Relaxed structures from a DFT study of a free-standing (111) film of 4 cation layers cut from polar orthorhombic (Pca21) HfO2; polar axis c, with 4 H2O taken up on each face and 1 × (H⁺ taken off on the positive face and H⁺ added on the negative face) per 45 Å² cell

They can include metastable forms, forms that only their symmetry keeps from distorting, and reference structures, such as a clean host or a free molecule. Many lattices were held, and may come from another functional. Learned potentials proposed many of the starting structures, and made any amorphous part.

A film (16 H, 16 Hf and 40 O atoms), relaxed in r2SCAN+rVV10:
72
Lattice="7.1084 0 0 3.5377 6.319 0 0 0 30.1" pbc="T T F"
H 2.902 5.085 7.009
H 4.856 1.714 7.141
O 3.372 4.363 7.441
H 7.813 3.155 7.548
H 2.309 3.314 7.507
H 5.803 4.857 7.537
O 5.671 1.791 7.649
H 5.846 2.805 7.721
O 1.527 2.674 7.758
H 0.612 0.459 7.894
O 6.333 4.212 8.016
O 0.981 0.139 8.727
O 8.66 5.695 8.943
O 3.648 2.55 9.278
Hf 3.407 4.698 9.53
Hf 5.22 1.263 9.821
Hf 1.836 1.743 9.806
O 6.906 2.469 9.931
Hf 7.131 4.572 9.917
O 3.305 0.273 10.448
O 8.988 3.727 10.613
O 5.093 4.526 10.687
O 9.987 6.309 10.982
O 1.592 1.442 11.839
O 4.636 1.994 11.778
O 7.182 4.605 12.129
Hf 3.432 0.451 12.572
Hf 5.314 3.692 12.645
Hf 7.114 0.245 12.847
Hf 8.75 3.347 12.785
O 3.34 4.445 12.916
O 6.902 2.281 13.39
O 5.399 5.742 13.528
O 5.128 0.13 13.642
O 2.838 2.001 13.927
O 8.13 4.015 14.712
O 5.135 3.423 14.767
O 7.188 0.299 15.093
Hf 6.971 2.45 15.523
Hf 8.87 5.69 15.581
Hf 5.178 5.344 15.71
O 3.342 0.119 15.807
Hf 3.544 2.234 15.791
O 3.306 4.276 16.267
O 5.384 1.4 16.459
O 1.581 2.123 16.595
O 6.342 4.012 16.906
O 8.659 5.402 17.674
O 4.498 6.032 17.662
O 3.694 2.365 18.073
Hf 3.333 4.431 18.372
Hf 5.137 0.958 18.601
Hf 1.754 1.401 18.592
O 6.782 2.137 18.76
Hf 7.074 4.27 18.765
O 3.265 0.029 19.127
O 8.872 3.422 19.244
O 5.04 4.243 19.712
O 9.778 5.865 19.852
H 6.928 0.038 20.35
H 5.06 5.045 20.255
H 4.875 2.775 20.61
O 1.24 0.994 20.657
O 4.914 1.794 20.679
H 7.776 1.714 20.953
H 8.405 4.513 21.021
O 7.445 4.405 21.116
H 4.233 1.432 21.292
H 2.297 0.706 21.595
H 7.138 5.237 21.552
O 3.136 0.456 22.168
H 2.911 0.594 23.091

A film (16 H, 16 Hf and 40 O atoms), relaxed in r2SCAN+rVV10:
72
Lattice="7.1084 0 0 3.5377 6.319 0 0 0 30.1" pbc="T T F"
H 2.911 5.09 7.021
H 4.862 1.722 7.154
H 2.316 3.317 7.521
O 3.379 4.368 7.454
H 5.812 4.862 7.549
H 7.82 3.16 7.561
O 5.678 1.798 7.663
H 5.853 2.812 7.734
O 1.535 2.678 7.771
H 0.618 0.466 7.909
O 6.343 4.218 8.028
O 0.987 0.145 8.741
O 8.668 5.702 8.956
O 3.654 2.557 9.293
Hf 3.413 4.705 9.543
Hf 5.226 1.27 9.835
Hf 1.842 1.749 9.821
O 6.912 2.477 9.944
Hf 7.138 4.58 9.929
O 3.312 0.281 10.462
O 8.994 3.734 10.625
O 5.1 4.534 10.698
O 9.991 6.316 10.998
O 4.642 2.001 11.792
O 1.596 1.448 11.852
O 7.188 4.615 12.143
Hf 3.439 0.459 12.589
Hf 5.319 3.703 12.653
Hf 8.757 3.355 12.798
Hf 7.116 0.252 12.864
O 3.347 4.452 12.923
O 6.906 2.292 13.4
O 5.404 5.75 13.546
O 5.133 0.143 13.665
O 2.841 2.008 13.937
O 8.147 4.025 14.725
O 5.139 3.437 14.778
O 7.192 0.305 15.112
Hf 6.971 2.464 15.524
Hf 8.874 5.701 15.615
Hf 5.181 5.353 15.728
O 3.344 0.131 15.824
Hf 3.555 2.247 15.8
O 3.313 4.283 16.289
O 5.392 1.426 16.474
O 1.574 2.122 16.605
O 6.376 4.021 16.907
O 8.684 5.434 17.708
O 4.484 6.037 17.699
O 3.661 2.36 18.045
Hf 3.35 4.426 18.404
Hf 5.131 1 18.638
Hf 1.752 1.426 18.569
O 6.821 2.115 18.818
Hf 7.07 4.295 18.778
O 3.258 0.049 19.083
O 8.874 3.435 19.315
O 5.073 4.177 19.606
O 9.861 5.894 19.937
H 4.932 3.342 20.129
H 0.547 0.218 20.578
O 4.751 1.79 20.625
H 9.276 5.486 20.593
O 1.309 0.855 20.759
H 3.891 1.529 20.969
O 7.298 4.777 21.122
H 7.943 1.562 21.248
H 6.566 5.411 21.169
H 5.828 2.102 21.613
H 7.041 3.983 21.654
O 6.642 2.423 22.166
H 6.484 2.172 23.079

A film (16 H, 16 Hf and 40 O atoms), relaxed in r2SCAN+rVV10:
72
Lattice="7.1084 0 0 3.5377 6.319 0 0 0 30" pbc="T T F"
H 2.908 5.093 6.984
H 4.866 1.714 7.114
O 3.376 4.369 7.415
H 7.814 3.166 7.524
H 2.311 3.323 7.483
H 5.799 4.861 7.514
O 5.679 1.795 7.626
O 1.528 2.685 7.735
H 5.849 2.81 7.697
H 0.61 0.469 7.871
O 6.332 4.218 7.992
O 0.983 0.147 8.701
O 8.663 5.699 8.918
O 3.652 2.555 9.251
Hf 3.411 4.703 9.505
Hf 5.223 1.268 9.797
Hf 1.84 1.748 9.78
O 6.909 2.474 9.908
Hf 7.134 4.577 9.891
O 3.309 0.278 10.422
O 8.993 3.732 10.587
O 5.096 4.533 10.662
O 9.989 6.312 10.956
O 1.596 1.445 11.813
O 4.637 1.999 11.752
O 7.187 4.61 12.103
Hf 3.436 0.454 12.547
Hf 5.318 3.696 12.62
Hf 7.12 0.248 12.82
Hf 8.755 3.35 12.757
O 3.343 4.448 12.891
O 6.906 2.284 13.359
O 5.404 5.744 13.504
O 5.133 0.135 13.615
O 2.841 2.004 13.902
O 5.14 3.425 14.741
O 8.135 4.018 14.684
O 7.192 0.302 15.063
Hf 6.977 2.452 15.49
Hf 8.876 5.691 15.553
Hf 5.18 5.348 15.69
O 3.348 0.118 15.778
Hf 3.545 2.236 15.767
O 3.311 4.276 16.237
O 5.391 1.406 16.438
O 1.583 2.124 16.568
O 6.348 4.002 16.882
O 8.677 5.404 17.643
O 4.478 6.044 17.631
O 3.697 2.383 18.051
Hf 3.323 4.439 18.346
Hf 5.133 0.968 18.561
Hf 1.747 1.408 18.575
Hf 7.078 4.277 18.735
O 6.799 2.118 18.797
O 3.282 0.028 19.004
O 8.867 3.428 19.228
O 5.034 4.25 19.658
O 9.746 5.889 19.863
H 5.068 5.046 20.217
H 10.481 6.314 20.347
H 4.726 2.816 20.439
O 1.376 0.804 20.623
O 4.704 1.843 20.639
H 2.231 0.525 20.976
H 8.259 4.978 21.029
O 7.338 4.663 21.074
H 5.477 1.755 21.239
H 7.69 1.634 21.542
H 7.345 3.794 21.545
O 7.014 2.196 22.094
H 7.151 1.969 23.016
